Relaxed surfaces of S9Cd10O4P2F4 (P1)

Miller indices refer to the conventional cell with roughly a = 4.2 Å, b = 4.2 Å, c = 34.6 Å, alpha = 91.0°, beta = 87.3°, gamma = 90.0°. A slab's termination, or an adsorbate's site, needn't be the most stable one. Unless it was free, the lattice is the bulk crystal's, which may come from another functional.

A (001) slab (10 Cd, 4 F, 4 O, 2 P and 9 S atoms), relaxed in r2SCAN+rVV10 with the first 17 atoms held:
29
Lattice="4.1069 0 0 -0.0003 4.1079 0 0 0 47.405" pbc="T T F"
S 0.739 3.859 11.871
Cd 0.715 1.804 13.356
S 2.77 1.81 14.833
Cd 2.773 3.864 16.311
S 0.719 3.863 17.79
Cd 0.719 1.809 19.268
S 2.772 1.809 20.747
Cd 2.772 3.863 22.225
S 0.719 3.863 23.704
Cd 0.719 1.809 25.182
S 2.772 1.809 26.661
Cd 2.772 3.863 28.139
S 0.719 3.863 29.618
Cd 0.718 1.81 31.096
S 2.772 1.807 32.574
Cd 2.778 3.86 34.051
S 0.723 3.884 35.536
F 3.586 0.655 7.179
F 1.069 2.359 7.315
P 0.349 1.369 8.238
O 1.294 0.385 8.807
O 3.543 2.056 9.212
Cd 2.816 3.956 10.351
Cd 0.625 1.853 37.056
O 2.525 2.58 38.195
O 0.089 0.331 38.6
P 3.212 3.493 39.17
F 2.223 0.104 40.093
F 3.927 2.624 40.228

A (001) slab (20 Cd, 8 F, 8 O, 4 P and 18 S atoms), relaxed in r2SCAN+rVV10 with the first 30 atoms held:
58
Lattice="4.1069 0 0 -0.0003 4.1079 0 0 0 82.3319" pbc="T T F"
S 0.719 3.863 23.704
Cd 0.719 1.809 25.182
S 2.772 1.809 26.661
Cd 2.772 3.863 28.139
S 0.719 3.863 29.618
Cd 0.718 1.81 31.096
S 2.772 1.807 32.574
Cd 2.778 3.86 34.051
S 0.723 3.884 35.536
Cd 0.632 1.853 37.058
O 2.531 2.59 38.192
O 0.1 0.335 38.607
P 3.222 3.495 39.17
F 2.235 0.102 40.1
F 3.938 2.612 40.215
F 0.253 0.536 42.117
F 1.852 2.239 42.236
P 1.134 1.253 43.164
O 2.081 0.267 43.728
O 0.227 1.943 44.141
Cd 3.599 3.842 45.276
S 1.523 3.75 46.798
Cd 1.499 1.696 48.283
S 3.554 1.701 49.76
Cd 3.556 3.755 51.238
S 1.502 3.755 52.717
Cd 1.502 1.701 54.195
S 3.555 1.701 55.674
Cd 3.555 3.755 57.152
S 1.502 3.755 58.631
F 3.586 0.655 7.179
F 1.069 2.359 7.315
P 0.349 1.369 8.238
O 1.294 0.385 8.807
O 3.543 2.056 9.212
Cd 2.816 3.956 10.351
S 0.739 3.859 11.871
Cd 0.715 1.804 13.356
S 2.77 1.81 14.833
Cd 2.773 3.864 16.311
S 0.719 3.863 17.79
Cd 0.719 1.809 19.268
S 2.772 1.809 20.747
Cd 2.772 3.863 22.225
Cd 1.502 1.701 60.109
S 3.555 1.701 61.588
Cd 3.555 3.755 63.066
S 1.502 3.755 64.544
Cd 1.502 1.701 66.023
S 3.555 1.699 67.501
Cd 3.561 3.751 68.978
S 1.507 3.776 70.463
Cd 1.409 1.745 71.983
O 3.309 2.472 73.122
O 0.872 0.223 73.527
P 3.995 3.384 74.096
F 3.006 4.104 75.02
F 0.604 2.515 75.155
